Relaxed structures from a DFT study of a vacancy of C next to interstitial H in SiC (F-43m)

They can include metastable forms and reference structures, such as a clean host or a free molecule. Learned potentials proposed many of the starting structures, and made any amorphous part.

A periodic cell (C127HSi128, net moment 1 μB), relaxed in DD-r2SCAN (15.3% exact exchange):
256
Lattice="-8.6886 8.6886 8.6886 8.6886 -8.6886 8.6886 8.6886 8.6886 -8.6886" pbc="T T T"
Si 6.499 8.644 -6.499
C 5.418 7.572 -5.419
C 9.774 7.591 -5.43
C 7.578 9.731 -5.424
Si 6.515 10.854 -4.353
Si 4.342 4.342 -4.342
Si 8.694 4.34 -4.337
Si 6.515 6.501 -4.337
Si 10.863 6.51 -4.341
Si 4.344 8.682 -4.345
Si 8.682 8.673 -4.347
C 3.256 3.259 -3.256
C 7.604 3.257 -3.251
C 5.428 5.423 -3.252
C 9.782 5.424 -3.251
C 3.258 7.603 -3.258
C 7.601 7.59 -3.254
C 5.43 9.772 -3.263
C 3.259 11.948 -3.26
C 11.98 3.256 -3.224
Si 4.339 2.174 -2.167
Si 8.692 2.175 -2.164
Si 6.515 4.341 -2.166
Si 10.873 4.343 -2.16
Si 2.175 4.354 -2.175
Si 4.346 6.518 -2.173
Si 8.69 6.51 -2.169
Si 2.177 8.7 -2.177
Si 6.518 8.686 -2.175
Si 4.348 10.863 -2.176
Si 2.173 13.03 -2.174
Si 13.083 2.169 -2.122
C 7.603 1.091 -1.079
C 11.961 1.085 -1.073
C 1.087 3.266 -1.087
C 5.426 3.258 -1.081
C 9.781 3.259 -1.079
C 3.259 5.438 -1.086
C 7.603 5.428 -1.082
C 1.092 7.622 -1.092
C 5.432 7.605 -1.087
C 3.264 9.781 -1.088
C 1.087 11.946 -1.088
C 3.263 14.111 -1.087
C 1.097 16.261 -1.097
Si 0.052 4.453 -0.052
Si 4.34 -0.003 0.002
Si 8.69 0 0.001
Si 2.163 2.166 0
Si 6.514 2.174 0.005
Si 10.869 2.173 0.006
Si 4.339 4.346 0.001
Si 8.691 4.344 0.003
Si 2.191 6.549 -0.007
Si 6.515 6.517 0.001
Si 0.002 8.701 -0.002
Si 4.353 8.699 -0.001
Si 2.177 10.864 0
Si 0 13.028 -0.001
Si 2.179 15.19 0
Si 0.016 17.332 -0.016
C 7.602 -1.086 1.086
C 1.092 1.042 1.062
C 14.112 1.042 1.111
C 5.425 1.086 1.087
C 9.779 1.086 1.086
C 3.247 3.258 1.081
C 7.602 3.26 1.086
C 11.957 3.258 1.092
H -1.087 4.193 1.086
C 5.426 5.432 1.086
C 9.778 5.432 1.086
C 1.115 5.484 1.081
C -1.087 7.618 1.086
C 3.27 7.622 1.087
C 7.602 7.603 1.086
C 1.09 9.781 1.088
C 5.437 9.78 1.087
C -1.087 11.945 1.086
C 3.264 11.946 1.088
C 1.09 14.109 1.088
C -1.087 16.271 1.086
Si -0.127 2.076 2.047
Si 2.148 4.347 2.149
Si 8.687 -2.172 2.173
Si 2.169 -0.015 2.166
Si 6.514 0 2.172
Si 10.864 -0.003 2.17
Si 4.335 2.173 2.167
Si 8.69 2.174 2.168
Si 13.041 2.166 2.173
Si 6.513 4.344 2.17
Si 10.865 4.346 2.172
Si -2.225 4.453 2.225
Si 0.002 6.541 2.175
Si 4.339 6.519 2.172
Si 8.688 6.517 2.172
Si -2.175 8.701 2.175
Si 2.179 8.7 2.177
Si 6.517 8.689 2.175
Si 0.005 10.864 2.178
Si 4.351 10.863 2.177
Si -2.174 13.028 2.173
Si 2.179 13.028 2.178
Si 0.001 15.191 2.174
C 3.243 1.085 3.245
C 0.988 3.256 3.162
C 3.243 5.426 3.249
C 3.265 -3.265 3.266
C 7.602 -3.257 3.262
C 5.427 -1.086 3.26
C 9.775 -1.084 3.257
C 7.601 1.091 3.251
C 11.951 1.084 3.258
C -3.261 3.266 3.26
C 5.423 3.259 3.252
C 9.778 3.258 3.253
C 7.601 5.428 3.254
C -1.092 5.484 3.288
C -3.265 7.622 3.265
C 1.089 7.617 3.262
C 5.429 7.602 3.261
C -1.085 9.781 3.263
C 3.267 9.78 3.267
C -3.261 11.946 3.26
C 1.098 11.945 3.271
C -1.085 14.109 3.263
Si 8.688 -4.342 4.35
Si 6.517 -2.17 4.349
Si 10.861 -2.17 4.342
Si 4.335 0.003 4.339
Si 8.689 0.01 4.335
Si 2.121 2.169 4.294
Si 6.511 2.175 4.337
Si 10.864 2.174 4.34
Si -0.024 4.347 4.321
Si 4.33 4.343 4.332
Si 8.689 4.341 4.338
Si -4.348 4.354 4.348
Si 2.168 6.518 4.341
Si 6.514 6.51 4.341
Si -4.35 8.7 4.35
Si 8.686 8.686 4.348
Si -2.173 10.864 4.35
Si 4.356 -4.346 4.358
Si -2.18 6.549 4.364
Si 0.004 8.7 4.352
Si 4.349 8.691 4.353
Si 2.191 10.863 4.364
C 7.607 -5.431 5.442
C 5.439 -3.262 5.445
C 9.774 -3.25 5.429
C 3.257 -1.087 5.43
C 7.601 -1.066 5.418
C 1.072 1.085 5.416
C 5.421 1.092 5.421
C 9.777 1.092 5.425
C -1.092 3.258 5.42
C 3.224 3.256 5.397
C 7.6 3.257 5.424
C -3.259 5.438 5.432
C 1.076 5.426 5.416
C 5.422 5.424 5.424
C 9.775 5.423 5.425
C -5.431 7.603 5.431
C -1.086 7.622 5.443
C 3.258 7.602 5.431
C 7.602 7.59 5.427
C -3.261 9.781 5.437
C 1.094 9.78 5.44
C 5.443 9.774 5.446
Si 8.688 -6.523 6.525
Si 6.539 -4.342 6.54
Si 4.347 -2.171 6.52
Si 8.695 -2.139 6.497
Si 2.166 0.003 6.508
Si 6.511 0.011 6.509
Si -0.006 2.173 6.508
Si 4.324 2.174 6.497
Si 8.688 2.175 6.512
Si -2.172 4.346 6.512
Si 2.159 4.343 6.503
Si 6.51 4.34 6.509
Si -4.346 6.518 6.519
Si -0.002 6.519 6.512
Si 4.341 6.51 6.514
Si 8.688 6.501 6.51
Si -6.518 8.682 6.517
Si -2.174 8.699 6.526
Si 2.18 8.691 6.522
Si 6.522 8.673 6.519
C 3.272 -3.262 7.612
C 7.607 -3.205 7.574
C 1.087 -1.086 7.6
C 5.426 -1.071 7.599
C -1.086 1.086 7.598
C 3.248 1.092 7.594
C 7.6 1.093 7.598
C -3.254 3.258 7.599
C 1.079 3.259 7.596
C 5.417 3.256 7.59
C -1.087 5.432 7.599
C 3.251 5.424 7.595
C 7.6 5.42 7.599
C -3.26 7.605 7.605
C 1.088 7.602 7.602
C 5.43 7.591 7.603
C 7.626 9.731 7.596
C -5.436 9.772 7.603
C 5.527 -5.433 7.7
Si 4.367 -4.342 8.712
Si 2.176 -2.17 8.69
Si 6.513 -2.147 8.686
Si -0.001 0 8.687
Si 4.336 0.011 8.685
Si -2.169 2.174 8.687
Si 2.164 2.175 8.684
Si 6.51 2.175 8.683
Si -4.339 4.341 8.688
Si -0.003 4.344 8.686
Si 4.336 4.34 8.683
Si -2.172 6.517 8.688
Si 2.168 6.51 8.687
Si 6.514 6.503 8.687
Si 4.346 8.673 8.695
Si 6.642 -6.612 8.815
C 5.401 -3.205 9.78
C 3.245 -1.066 9.774
C 1.078 1.091 9.774
C 5.425 1.093 9.773
C -1.087 3.26 9.775
C 3.251 3.257 9.773
C -3.255 5.428 9.776
C 1.081 5.428 9.774
C 5.426 5.42 9.773
C -5.427 7.59 9.774
C 3.254 7.59 9.775
Si 4.324 -2.139 10.868
Si 2.162 0.01 10.862
Si -0.005 2.174 10.863
Si 4.339 2.175 10.862
Si -2.17 4.344 10.864
Si 2.165 4.341 10.862
Si -4.342 6.51 10.863
Si 4.337 6.501 10.862
C 3.256 -3.25 11.948
C 1.083 -1.084 11.948
C 3.252 1.092 11.95
C 3.252 5.423 11.948
C -1.087 1.086 11.952
C -3.252 3.259 11.954
C 1.08 3.258 11.951
Si 2.169 -2.17 13.034
Si -2.167 2.173 13.042
Si 2.167 2.174 13.037
C 1.085 1.084 14.124

A periodic cell (C127HSi128, charge +1), relaxed in r2SCAN:
256
Lattice="-8.7133 8.7133 8.7133 8.7133 -8.7133 8.7133 8.7133 8.7133 -8.7133" pbc="T T T"
Si 8.71 6.541 -6.532
Si 6.551 8.724 -6.525
C 11.969 5.454 -5.453
C 7.624 5.451 -5.444
C 5.45 7.637 -5.447
C 7.603 9.792 -5.39
C 5.434 11.961 -5.39
Si 8.711 4.358 -4.356
Si 6.538 6.54 -4.353
Si 4.359 8.717 -4.35
Si 8.712 8.708 -4.329
Si 6.519 10.877 -4.302
Si 4.35 13.07 -4.329
C 7.623 3.267 -3.267
C 5.446 5.448 -3.27
C 9.803 5.448 -3.266
C 7.622 7.619 -3.25
C 3.261 11.98 -3.25
C 5.434 9.792 -3.235
Si 4.353 2.179 -2.18
Si 8.712 2.179 -2.179
Si 6.534 4.356 -2.179
Si 10.893 4.356 -2.18
Si 4.358 6.536 -2.181
Si 8.715 6.529 -2.169
Si 6.532 8.705 -2.159
Si 4.347 10.89 -2.159
Si 2.171 13.072 -2.169
C 3.252 1.097 -1.086
C 7.623 1.095 -1.085
C 5.44 3.268 -1.091
C 9.806 3.267 -1.091
C 14.134 3.276 -1.146
C 3.262 5.44 -1.097
C 7.623 5.44 -1.085
C 5.44 7.615 -1.08
C 9.809 7.616 -1.081
C 3.257 9.798 -1.08
C 7.624 9.797 -1.077
C 5.439 11.982 -1.077
C 3.258 14.167 -1.081
Si 15.188 2.12 -0.19
Si 4.344 0.011 0.003
Si 8.713 0.008 0.004
Si 2.164 2.191 0.003
Si 6.532 2.182 0.001
Si 10.893 2.182 -0.001
Si 4.353 4.353 -0.001
Si 8.714 4.353 0.001
Si 2.166 6.524 -0.018
Si 6.533 6.527 0.004
Si 4.345 8.703 0.002
Si 8.717 8.705 0.006
Si 2.169 10.89 0.004
Si 6.53 10.888 0.006
Si 4.347 13.075 0.006
C 3.236 -1.059 1.092
C 7.622 -1.081 1.09
C 12 -1.068 1.089
C 16.335 -1.078 1.09
C 5.438 1.096 1.089
C 9.807 1.096 1.09
C 14.213 1.144 1.079
C 1.004 1.173 1.098
C 3.255 3.269 1.09
C 7.623 3.267 1.089
C 11.991 3.266 1.09
C 1.033 5.391 1.079
C 5.439 5.439 1.09
C 9.808 5.438 1.089
C -1.089 7.613 1.09
C 3.246 7.603 1.089
C 7.624 7.616 1.09
C 1.081 9.797 1.09
C 5.436 9.794 1.09
C -1.09 11.981 1.089
C 3.258 11.982 1.09
C 1.081 14.166 1.089
Si 4.338 -2.161 2.176
Si 8.715 -2.17 2.173
Si 13.081 -2.17 2.177
Si 2.139 0.038 2.189
Si 6.53 0.009 2.175
Si 10.898 0.012 2.177
Si 4.35 2.181 2.181
Si 8.714 2.183 2.178
Si 13.079 2.195 2.188
Si 2.167 4.34 2.188
Si 6.532 4.352 2.178
Si 10.896 4.354 2.181
Si -0.018 6.524 2.188
Si 4.347 6.523 2.177
Si 8.716 6.526 2.175
Si -2.177 8.708 2.181
Si 2.165 8.705 2.177
Si 6.531 8.705 2.172
Si -0.006 10.89 2.178
Si 4.347 10.888 2.172
Si -2.174 13.072 2.178
Si 2.169 13.073 2.175
Si -0.085 2.262 2.308
Si -2.096 4.273 2.308
C 1.077 -1.077 3.272
C 5.436 -1.079 3.26
C 9.808 -1.08 3.259
C 3.254 1.101 3.272
C 7.622 1.096 3.263
C 11.993 1.095 3.266
C 1.099 3.287 3.323
C 5.44 3.267 3.269
C 9.806 3.268 3.269
C 3.253 5.44 3.266
C 7.624 5.439 3.263
C -1.071 5.457 3.323
C -3.257 7.612 3.273
C 1.082 7.611 3.266
C 5.438 7.615 3.259
C 9.809 7.614 3.26
C -1.091 9.798 3.269
C 3.257 9.796 3.259
C 7.624 9.796 3.257
C -3.262 11.98 3.263
C 1.081 11.982 3.263
C 5.439 11.981 3.257
Si 6.529 -2.169 4.338
Si 10.899 -2.17 4.342
Si 8.715 0.011 4.344
Si 6.531 6.524 4.344
Si 4.347 8.705 4.342
Si 8.717 8.704 4.338
Si 2.166 10.889 4.344
Si 6.53 10.888 4.334
Si 4.346 13.075 4.338
Si 2.173 -2.172 4.357
Si 4.35 0.004 4.357
Si 2.182 2.178 4.384
Si 6.532 2.179 4.358
Si 10.895 2.183 4.36
Si 0.014 4.372 4.411
Si 4.351 4.352 4.36
Si 8.714 4.356 4.358
Si -2.18 6.54 4.385
Si 2.174 6.532 4.363
Si -4.354 8.707 4.357
Si -0.005 8.709 4.36
Si -2.179 10.89 4.358
C 5.437 -3.26 5.423
C 9.807 -3.262 5.425
C 3.266 -1.089 5.448
C 7.62 -1.078 5.425
C 11.98 -1.088 5.444
C 5.443 1.088 5.447
C 9.803 1.09 5.443
C 7.623 3.267 5.446
C 5.443 5.445 5.443
C 9.803 5.447 5.447
C -5.447 7.624 5.447
C 3.266 7.623 5.444
C 7.626 7.613 5.425
C -3.27 9.801 5.447
C 1.087 9.801 5.443
C 5.439 9.797 5.425
C 3.255 11.984 5.425
C 1.09 1.087 5.464
C -1.09 3.268 5.471
C 3.272 3.268 5.463
C -3.271 5.448 5.464
C 1.099 5.457 5.478
C -1.089 7.63 5.463
Si 6.525 -4.348 6.483
Si 10.917 -4.348 6.492
Si 4.357 -2.18 6.532
Si 8.721 -2.152 6.492
Si 2.182 -0.005 6.546
Si 6.534 -0.002 6.533
Si 10.892 0.003 6.532
Si 4.361 2.176 6.545
Si 8.712 2.178 6.535
Si 6.534 4.356 6.535
Si -4.362 6.539 6.546
Si 4.354 6.532 6.532
Si 8.712 6.537 6.533
Si -2.182 8.719 6.545
Si 2.175 8.712 6.532
Si 6.525 8.687 6.492
Si 4.329 10.883 6.492
Si 0.001 2.176 6.555
Si -2.182 4.359 6.555
Si 2.186 4.358 6.554
Si 0 6.543 6.554
C 9.826 -5.455 7.567
C 3.281 -3.276 7.627
C 7.614 -3.243 7.567
C 5.453 -1.104 7.627
C 9.796 -1.093 7.616
C 3.274 1.082 7.632
C 7.623 1.085 7.622
C 1.093 3.267 7.636
C 5.45 3.267 7.628
C 9.796 3.268 7.628
C -1.091 5.451 7.636
C 3.275 5.451 7.633
C 7.623 5.45 7.622
C -3.276 7.632 7.632
C 1.093 7.633 7.633
C 5.45 7.629 7.616
C 3.271 9.808 7.616
C 7.632 9.778 7.568
Si 8.771 -4.298 8.523
Si 8.699 -8.7 8.716
Si 4.369 -4.369 8.716
Si 2.188 -2.189 8.717
Si 6.547 -2.192 8.716
Si 4.366 -0.011 8.717
Si 8.709 -0.003 8.712
Si 2.185 2.173 8.719
Si 6.537 2.176 8.714
Si 0.002 4.36 8.719
Si 4.364 4.358 8.717
Si 8.709 4.359 8.714
Si -6.547 6.546 8.717
Si -2.184 6.543 8.719
Si 2.187 6.545 8.715
Si 6.537 6.538 8.712
Si 4.366 8.724 8.695
H 7.623 -5.446 8.782
C 5.528 -3.351 9.811
C 3.296 -1.119 9.806
C 1.1 1.078 9.804
C 5.452 1.082 9.803
C -1.09 3.267 9.804
C 3.275 3.267 9.803
C -3.28 5.457 9.804
C 1.097 5.455 9.803
C 5.452 5.451 9.803
Si 4.394 -2.217 10.902
Si 2.194 -0.017 10.889
Si 0.004 2.173 10.885
Si 4.364 2.175 10.888
Si -2.185 4.362 10.885
Si 2.186 4.36 10.886
C 3.279 -3.279 11.986
C 3.277 1.081 11.974
C 1.094 3.267 11.971
C -1.091 5.452 11.971
C 3.275 5.452 11.973
Si 0.003 4.361 13.048
Si 2.183 -2.182 13.07
Si 2.187 2.174 13.051
Si 4.366 4.36 13.058
C 1.096 1.082 14.136
C -1.09 3.268 14.136
C 3.277 3.264 14.138
Si 2.176 0.001 15.245
Si 0.007 2.17 15.196
C 1.08 -1.074 16.341

A periodic cell (C127HSi128, net moment 1 μB), relaxed in r2SCAN:
256
Lattice="-8.7133 8.7133 8.7133 8.7133 -8.7133 8.7133 8.7133 8.7133 -8.7133" pbc="T T T"
Si 6.518 8.669 -6.518
C 5.434 7.595 -5.434
C 9.802 7.613 -5.446
C 7.6 9.759 -5.439
Si 4.354 4.354 -4.355
Si 10.893 6.529 -4.354
Si 4.357 8.707 -4.357
Si 8.707 8.698 -4.359
Si 6.534 10.885 -4.365
Si 8.718 4.352 -4.349
Si 6.534 6.52 -4.349
C 3.265 3.269 -3.265
C 7.625 3.266 -3.261
C 5.444 5.438 -3.262
C 9.809 5.439 -3.26
C 3.267 7.625 -3.267
C 7.623 7.612 -3.264
C 5.446 9.8 -3.272
C 3.269 11.982 -3.269
C 12.013 3.265 -3.235
Si 4.352 2.18 -2.173
Si 8.717 2.181 -2.17
Si 2.181 4.366 -2.181
Si 6.534 4.353 -2.172
Si 10.904 4.355 -2.166
Si 4.359 6.537 -2.179
Si 8.715 6.529 -2.175
Si 2.183 8.724 -2.183
Si 6.536 8.711 -2.181
Si 4.361 10.893 -2.182
Si 2.179 13.067 -2.18
Si 13.118 2.175 -2.13
C 3.262 1.087 -1.088
C 7.625 1.094 -1.082
C 11.995 1.088 -1.076
C 1.09 3.275 -1.091
C 5.442 3.267 -1.084
C 9.809 3.268 -1.082
C 7.624 5.443 -1.085
C 3.268 5.454 -1.089
C 1.095 7.643 -1.095
C 5.447 7.626 -1.09
C 3.273 9.808 -1.091
C 1.09 11.98 -1.091
C 3.272 14.152 -1.09
C 1.1 16.308 -1.1
Si 0.051 4.465 -0.052
Si 4.353 -0.003 0.002
Si 8.715 0 0.001
Si 2.169 2.172 0
Si 6.533 2.18 0.004
Si 10.9 2.179 0.006
Si 4.351 4.358 0.001
Si 8.715 4.357 0.003
Si 6.534 6.535 0.001
Si 2.197 6.567 -0.007
Si 0.002 8.725 -0.002
Si 4.365 8.723 -0.001
Si 2.183 10.894 0
Si 0 13.065 -0.001
Si 2.185 15.233 0
Si 0.016 17.382 -0.016
C 7.624 -1.089 1.089
C 1.095 1.046 1.066
C 14.152 1.046 1.113
C 5.441 1.089 1.09
C 9.806 1.089 1.089
C 3.256 3.267 1.084
C 7.624 3.269 1.089
C 11.991 3.267 1.095
H -1.09 4.214 1.089
C 5.442 5.447 1.089
C 9.805 5.447 1.09
C 1.118 5.498 1.085
C -1.09 7.638 1.089
C 3.279 7.644 1.09
C 7.624 7.624 1.089
C 1.093 9.809 1.091
C 5.452 9.808 1.09
C -1.09 11.979 1.089
C 3.273 11.98 1.091
C 1.093 14.149 1.091
C -1.09 16.318 1.089
Si -0.122 2.085 2.058
Si 8.712 -2.178 2.179
Si 2.175 -0.015 2.173
Si 6.532 0 2.178
Si 10.894 -0.003 2.177
Si 4.347 2.179 2.173
Si 8.715 2.18 2.174
Si 13.078 2.172 2.179
Si 2.155 4.359 2.156
Si 6.532 4.357 2.176
Si 10.896 4.358 2.178
Si -2.231 4.465 2.231
Si 4.352 6.537 2.178
Si 8.713 6.535 2.178
Si 0.002 6.56 2.181
Si -2.181 8.725 2.181
Si 2.185 8.724 2.183
Si 6.535 8.714 2.181
Si 0.005 10.894 2.184
Si 4.364 10.894 2.183
Si -2.18 13.065 2.18
Si 2.185 13.066 2.184
Si 0.001 15.235 2.18
C 0.995 3.266 3.175
C 3.274 -3.274 3.275
C 7.624 -3.266 3.271
C 5.442 -1.089 3.269
C 9.803 -1.087 3.266
C 3.252 1.088 3.255
C 7.623 1.094 3.261
C 11.985 1.087 3.267
C -3.27 3.275 3.27
C 5.438 3.268 3.261
C 9.805 3.267 3.263
C 3.253 5.442 3.259
C 7.623 5.443 3.264
C -1.095 5.498 3.297
C -3.274 7.643 3.274
C 1.093 7.639 3.272
C 5.444 7.624 3.271
C -1.088 9.809 3.272
C 3.276 9.808 3.276
C -3.27 11.98 3.269
C 1.1 11.979 3.28
C -1.088 14.149 3.272
Si 8.714 0.01 4.348
Si 2.129 2.175 4.309
Si 6.53 2.181 4.349
Si -0.023 4.359 4.334
Si 4.343 4.355 4.345
Si 4.368 -4.358 4.37
Si 8.712 -4.355 4.362
Si 6.535 -2.176 4.361
Si 10.892 -2.177 4.354
Si 4.348 0.003 4.352
Si 10.895 2.18 4.352
Si -4.36 4.366 4.36
Si 8.713 4.353 4.351
Si 2.174 6.536 4.354
Si 6.532 6.529 4.354
Si -2.186 6.567 4.376
Si -4.363 8.724 4.362
Si 0.003 8.724 4.364
Si 4.361 8.716 4.365
Si 8.711 8.711 4.36
Si -2.18 10.894 4.362
Si 2.197 10.894 4.376
C 9.802 -3.26 5.445
C 3.266 -1.09 5.445
C 7.623 -1.07 5.434
C 1.076 1.088 5.432
C 5.437 1.095 5.437
C 9.804 1.095 5.44
C -1.095 3.267 5.435
C 3.234 3.265 5.414
C 7.622 3.266 5.44
C 1.08 5.442 5.432
C 5.438 5.44 5.439
C 9.803 5.438 5.44
C -3.269 5.454 5.448
C -5.447 7.625 5.446
C 3.268 7.623 5.447
C 7.624 7.612 5.443
C 7.629 -5.446 5.457
C 5.454 -3.271 5.46
C -1.089 7.644 5.459
C -3.271 9.808 5.452
C 1.097 9.808 5.456
C 5.458 9.801 5.461
Si 8.713 -6.541 6.544
Si 4.359 -2.177 6.538
Si 8.72 -2.146 6.516
Si 2.173 0.002 6.527
Si 6.53 0.011 6.528
Si -0.006 2.179 6.527
Si 4.337 2.18 6.516
Si 8.713 2.181 6.53
Si -2.179 4.358 6.531
Si 2.166 4.355 6.523
Si 6.529 4.352 6.528
Si -4.358 6.537 6.538
Si -0.002 6.537 6.531
Si 4.354 6.529 6.533
Si 8.713 6.52 6.528
Si -6.536 8.707 6.536
Si -2.18 8.723 6.545
Si 2.186 8.716 6.54
Si 6.54 8.698 6.538
Si 6.557 -4.354 6.558
C 3.281 -3.271 7.633
C 7.628 -3.215 7.595
C 1.09 -1.089 7.622
C 5.441 -1.075 7.62
C -1.089 1.089 7.62
C 3.257 1.095 7.616
C 7.622 1.095 7.62
C -3.263 3.267 7.621
C 1.082 3.268 7.618
C 5.433 3.265 7.613
C -1.09 5.447 7.621
C 3.26 5.44 7.617
C 7.622 5.436 7.62
C -3.269 7.626 7.626
C 1.091 7.624 7.623
C 5.445 7.613 7.625
C 7.647 9.759 7.618
C 5.538 -5.448 7.718
Si 4.378 -4.354 8.736
Si 2.182 -2.176 8.715
Si 6.532 -2.154 8.711
Si -0.001 0 8.712
Si 4.349 0.011 8.709
Si -2.175 2.18 8.712
Si 2.17 2.181 8.709
Si 6.529 2.181 8.708
Si -4.351 4.353 8.713
Si -0.003 4.357 8.711
Si 4.349 4.352 8.708
Si -2.179 6.535 8.713
Si 2.174 6.529 8.712
Si 6.533 6.521 8.712
Si 4.359 8.698 8.719
Si 6.655 -6.628 8.835
C 5.416 -3.215 9.808
C 3.254 -1.07 9.802
C 1.081 1.094 9.802
C 5.441 1.095 9.801
C -1.09 3.269 9.803
C 3.261 3.266 9.801
C -3.264 5.443 9.804
C 1.085 5.443 9.802
C 5.441 5.436 9.801
C -5.443 7.612 9.802
C 3.263 7.612 9.803
Si 4.336 -2.146 10.899
Si 2.168 0.01 10.893
Si -0.005 2.18 10.894
Si 4.351 2.181 10.892
Si -2.176 4.357 10.895
Si 2.172 4.353 10.893
Si -4.354 6.529 10.894
Si 4.349 6.52 10.893
C 3.265 -3.26 11.982
C 1.087 -1.087 11.982
C -1.09 1.089 11.986
C 3.261 1.095 11.984
C -3.261 3.268 11.988
C 1.084 3.267 11.985
C 3.261 5.438 11.982
Si 2.175 -2.177 13.071
Si -2.173 2.179 13.079
Si 2.173 2.18 13.074
C 1.088 1.087 14.164
